Relaxed point defects in AlGaZnGeN4 (P21)

Each is one defect in a periodic cell, named by the atoms that it adds and removes. Nearby atoms may have rearranged, and its site needn't be the most stable one. Unless it was free, the lattice is the bulk crystal's, which may come from another functional.

Cu in place of one Al atom (Al7CuGa8Ge8N32Zn8, charge +1, atomic moments summing to 2.5 μB), relaxed in HSE06:
64
Lattice="-5.4286 5.1283 -6.3787 -5.4286 -5.1283 -6.3787 -5.4798 5.1283 6.3846" pbc="T T T"
Cu -10.422 -0.033 -11.949
Zn -8.629 2.569 -8.785
N -8.59 -0.543 -8.677
Ga -10.398 0.041 -8.731
N -10.556 1.941 -8.724
Ge -7.706 -0.017 -7.175
Al -11.327 2.546 -7.171
N -7.644 1.871 -7.059
N -11.391 4.465 -7.124
N -8.664 -0.686 -5.703
N -14.067 4.427 -5.677
N -8.669 4.442 -5.704
N -4.93 -3.171 -5.628
Al -10.433 -0.016 -5.575
Al -4.979 -0.038 -5.595
N -10.371 1.901 -5.637
N -4.917 1.892 -5.641
Ge -8.604 2.548 -5.591
Al -10.446 5.112 -5.583
N -7.724 2.025 -4.088
Ga -5.909 -2.538 -3.959
N -5.753 -0.624 -4.037
Zn -7.683 -0.001 -3.978
Ga -5.889 2.512 -3.995
Ga -11.347 2.584 -3.981
N -11.209 4.499 -4.031
N -5.811 4.477 -3.973
Zn -13.12 5.146 -3.953
Zn -7.726 5.162 -3.998
Ga -10.432 0.033 -2.409
Ga -4.987 0.017 -2.4
N -10.576 1.94 -2.352
N -5.122 1.936 -2.352
Zn -8.659 2.566 -2.405
Zn -3.201 2.568 -2.41
Ga -10.44 5.147 -2.404
Zn -8.661 7.7 -2.399
N -8.616 -0.541 -2.289
N -3.161 -0.543 -2.301
N -8.597 4.583 -2.307
N -10.574 7.059 -2.349
Ge -7.728 -0.002 -0.804
Ge -2.299 -0.001 -0.798
Al -11.364 2.541 -0.816
Al -5.892 2.542 -0.799
Ge -7.726 5.112 -0.801
Al -11.351 7.648 -0.8
N -11.445 9.57 -0.796
N -7.667 1.88 -0.679
N -2.221 1.879 -0.682
N -11.414 4.46 -0.749
N -5.957 4.462 -0.74
N -7.667 6.998 -0.681
N -4.944 1.9 0.739
N -8.686 4.436 0.67
Ge -8.606 2.549 0.802
Ge -3.178 2.555 0.792
Ge -8.622 7.652 0.797
N -7.739 2.024 2.302
N -2.299 2.029 2.293
N -5.782 4.501 2.349
N -7.743 7.148 2.298
Ga -5.912 2.586 2.403
Zn -7.699 5.129 2.405

Cu in place of one Al atom (Al7CuGa8Ge8N32Zn8, atomic moments summing to 1.7 μB), loosely relaxed in HSE06:
64
Lattice="-5.4286 5.1283 -6.3787 -5.4286 -5.1283 -6.3787 -5.4798 5.1283 6.3846" pbc="T T T"
Cu -10.424 0.019 -11.971
Ga -10.401 0.032 -8.768
Zn -8.632 2.568 -8.789
N -8.588 -0.546 -8.683
N -10.559 1.939 -8.735
Ge -7.709 -0.018 -7.182
Al -11.327 2.543 -7.18
N -7.652 1.867 -7.058
N -11.393 4.462 -7.115
N -8.664 -0.696 -5.707
N -14.086 4.404 -5.683
N -8.667 4.433 -5.702
N -4.921 -3.087 -5.625
Al -10.432 -0.022 -5.581
Al -4.978 -0.034 -5.585
N -10.377 1.896 -5.64
N -4.92 1.89 -5.642
Ge -8.606 2.541 -5.583
Al -10.439 5.106 -5.581
N -7.729 2.014 -4.084
Ga -5.89 -2.515 -3.986
N -5.761 -0.598 -4.022
Zn -7.686 -0.002 -3.972
Ga -5.893 2.531 -3.987
Ga -11.347 2.58 -3.973
N -5.788 4.449 -3.998
N -11.209 4.496 -4.032
Zn -13.134 5.138 -3.978
Zn -7.688 5.149 -3.997
Ga -10.445 0.021 -2.392
Ga -4.991 0.025 -2.392
Zn -8.661 2.562 -2.399
Zn -3.201 2.563 -2.403
Ga -10.438 5.146 -2.406
N -10.576 7.056 -2.354
Zn -8.659 7.696 -2.404
N -8.623 -0.545 -2.286
N -3.167 -0.545 -2.295
N -10.584 1.936 -2.339
N -5.126 1.937 -2.341
N -8.598 4.582 -2.308
Ge -7.74 -0.014 -0.795
Ge -2.284 -0.02 -0.797
Al -5.901 2.542 -0.794
Al -11.346 2.559 -0.787
N -11.416 4.481 -0.752
Ge -7.729 5.115 -0.8
Al -11.353 7.646 -0.8
N -11.444 9.539 -0.789
N -7.673 1.873 -0.67
N -2.206 1.87 -0.679
N -5.96 4.463 -0.745
N -7.665 7 -0.685
N -4.94 1.896 0.739
N -8.673 4.464 0.679
Ge -3.169 2.543 0.792
Ge -8.626 2.573 0.803
Ge -8.625 7.647 0.8
N -7.742 2.024 2.295
N -2.286 2.026 2.293
N -5.776 4.499 2.347
N -7.742 7.143 2.302
Ga -5.917 2.584 2.4
Zn -7.698 5.129 2.41

Cu in place of one Al atom (Al7CuGa8Ge8N32Zn8, charge -1, atomic moments summing to 0.9 μB), relaxed in HSE06:
64
Lattice="-5.4286 5.1283 -6.3787 -5.4286 -5.1283 -6.3787 -5.4798 5.1283 6.3846" pbc="T T T"
Cu -10.427 0.01 -11.945
Ga -10.408 0.02 -8.783
Zn -8.635 2.573 -8.787
N -8.583 -0.542 -8.673
N -10.557 1.938 -8.732
Ge -7.705 -0.015 -7.178
Al -11.326 2.546 -7.181
N -7.648 1.868 -7.057
N -11.388 4.462 -7.124
N -8.665 -0.697 -5.706
N -14.03 4.399 -5.65
N -8.664 4.438 -5.714
N -4.933 -3.064 -5.636
Al -10.433 -0.023 -5.584
Al -4.982 -0.038 -5.587
N -10.373 1.897 -5.642
N -4.916 1.886 -5.646
Ge -8.601 2.55 -5.586
Al -10.435 5.1 -5.586
N -7.728 2.016 -4.087
Ga -5.887 -2.529 -3.994
N -5.778 -0.604 -4.029
Zn -7.694 0.002 -3.964
Ga -11.351 2.583 -3.974
Ga -5.888 2.57 -3.988
N -11.189 4.495 -4.028
N -5.776 4.458 -3.97
Zn -13.13 5.134 -3.979
Zn -7.656 5.132 -3.988
Ga -10.463 0.012 -2.38
Ga -5.009 0.025 -2.401
Zn -8.658 2.561 -2.397
Zn -3.209 2.566 -2.409
Ga -10.431 5.146 -2.402
N -10.572 7.053 -2.352
Zn -8.657 7.7 -2.4
N -8.624 -0.54 -2.276
N -3.199 -0.54 -2.314
N -10.582 1.937 -2.347
N -5.133 1.933 -2.342
N -8.604 4.581 -2.293
N -11.484 9.538 -0.862
Ge -7.747 -0.029 -0.764
Ge -2.28 -0.029 -0.829
Al -5.903 2.539 -0.795
Al -11.35 2.551 -0.792
N -11.419 4.477 -0.755
Ge -7.722 5.114 -0.796
Al -11.352 7.676 -0.804
N -7.672 1.87 -0.664
N -2.216 1.871 -0.688
N -5.955 4.458 -0.734
N -7.661 6.998 -0.679
N -4.942 1.892 0.741
N -8.672 4.461 0.681
Ge -3.169 2.537 0.79
Ge -8.638 2.564 0.806
Ge -8.622 7.674 0.804
N -7.739 2.03 2.298
N -2.292 2.024 2.294
N -5.769 4.5 2.338
N -7.742 7.131 2.305
Ga -5.914 2.588 2.406
Zn -7.697 5.124 2.411

Cu in place of one Al atom (Al7CuGa8Ge8N32Zn8, charge -2), relaxed in HSE06:
64
Lattice="-5.4286 5.1283 -6.3787 -5.4286 -5.1283 -6.3787 -5.4798 5.1283 6.3846" pbc="T T T"
Cu -10.437 0.071 -11.994
Ga -10.422 0.014 -8.807
Zn -8.632 2.578 -8.787
N -8.586 -0.542 -8.675
N -10.551 1.94 -8.728
Ge -7.708 -0.017 -7.181
Al -11.325 2.548 -7.184
N -7.648 1.865 -7.054
N -11.373 4.463 -7.136
N -8.667 -0.701 -5.711
N -13.974 4.385 -5.667
N -8.669 4.434 -5.716
N -4.928 -3.004 -5.629
Al -10.434 -0.024 -5.584
Al -4.978 -0.049 -5.583
N -10.375 1.896 -5.642
N -4.912 1.875 -5.645
Ge -8.602 2.548 -5.583
Al -10.437 5.096 -5.59
N -7.734 2.002 -4.089
Ga -5.879 -2.545 -4
N -5.78 -0.607 -4.025
Zn -7.69 -0.003 -3.967
Ga -11.356 2.586 -3.972
Ga -5.895 2.602 -3.977
N -11.19 4.497 -4.028
Zn -13.155 5.133 -3.995
Zn -7.654 5.132 -3.979
N -5.837 4.452 -3.916
Ga -10.459 0.01 -2.361
Ga -5.006 0.023 -2.403
Zn -8.657 2.562 -2.398
Zn -3.213 2.566 -2.411
Ga -10.441 5.143 -2.396
Zn -8.656 7.699 -2.395
N -8.617 -0.542 -2.285
N -3.197 -0.536 -2.313
N -10.583 1.939 -2.349
N -5.129 1.926 -2.338
N -8.627 4.577 -2.275
N -10.572 7.049 -2.349
N -11.496 9.515 -0.911
Ge -7.748 -0.035 -0.764
Ge -2.264 -0.037 -0.823
Al -11.342 2.538 -0.782
Al -5.901 2.541 -0.797
N -11.427 4.474 -0.754
Ge -7.72 5.11 -0.793
Al -11.346 7.679 -0.795
N -7.667 1.87 -0.667
N -2.217 1.869 -0.689
N -5.957 4.453 -0.715
N -7.656 6.991 -0.683
N -4.942 1.889 0.742
N -8.66 4.466 0.691
Ge -3.168 2.533 0.789
Ge -8.638 2.562 0.805
Ge -8.622 7.684 0.799
N -7.732 2.033 2.299
N -2.297 2.03 2.298
N -5.757 4.503 2.341
N -7.744 7.128 2.304
Ga -5.91 2.593 2.411
Zn -7.688 5.123 2.416

Cu in place of one Al atom (Al7CuGa8Ge8N32Zn8, charge +2), loosely relaxed in HSE06:
64
Lattice="-5.4286 5.1283 -6.3787 -5.4286 -5.1283 -6.3787 -5.4798 5.1283 6.3846" pbc="T T T"
Cu -10.536 0.173 -12.174
Zn -8.627 2.578 -8.788
Ga -10.288 0.08 -8.713
N -10.579 1.936 -8.746
N -8.532 -0.549 -8.588
Al -11.35 2.544 -7.179
Ge -7.676 0.006 -7.114
N -7.663 1.884 -7.054
N -11.403 4.474 -7.13
N -8.658 -0.675 -5.661
N -4.973 1.768 -5.7
N -10.381 1.92 -5.653
N -8.681 4.46 -5.714
N -4.925 -3.011 -5.646
Al -4.985 -0.126 -5.616
Al -10.429 0.004 -5.588
Ge -8.617 2.571 -5.601
Al -10.465 5.14 -5.598
N -14.68 4.196 -4.829
N -4.908 4.184 -4.182
N -7.723 2.084 -4.084
Ga -5.868 2.392 -4.068
N -11.225 4.508 -4.057
Ga -5.885 -2.517 -3.997
N -5.799 -0.594 -4.025
Zn -7.704 0.028 -4.001
Ga -11.357 2.59 -3.998
Zn -8.008 5.248 -4.004
Zn -13.096 5.192 -3.862
Ga -4.941 0.043 -2.459
Ga -10.52 0.041 -2.403
N -10.583 1.953 -2.371
N -5.129 1.954 -2.373
Zn -8.701 2.619 -2.425
Zn -3.169 2.564 -2.366
Ga -10.481 5.152 -2.396
N -10.575 7.055 -2.38
Zn -8.677 7.69 -2.387
N -3.185 -0.549 -2.312
N -8.61 4.61 -2.295
N -8.671 -0.547 -2.227
Ge -7.557 0.177 -1.08
N -11.501 9.519 -0.891
Ge -2.285 -0.013 -0.83
Al -11.353 2.56 -0.818
Al -5.85 2.605 -0.816
N -11.414 4.464 -0.77
N -5.937 4.51 -0.796
Ge -7.719 5.142 -0.803
Al -11.374 7.658 -0.843
N -7.641 1.95 -0.697
N -2.21 1.874 -0.676
N -7.706 7.053 -0.65
N -4.937 1.921 0.716
N -8.647 4.463 0.669
Ge -8.627 2.579 0.811
Ge -3.166 2.562 0.782
Ge -8.719 7.512 0.864
N -7.734 2.03 2.289
N -2.285 2.037 2.297
N -5.769 4.508 2.316
N -7.748 7.124 2.328
Ga -5.906 2.602 2.385
Zn -7.68 5.098 2.411
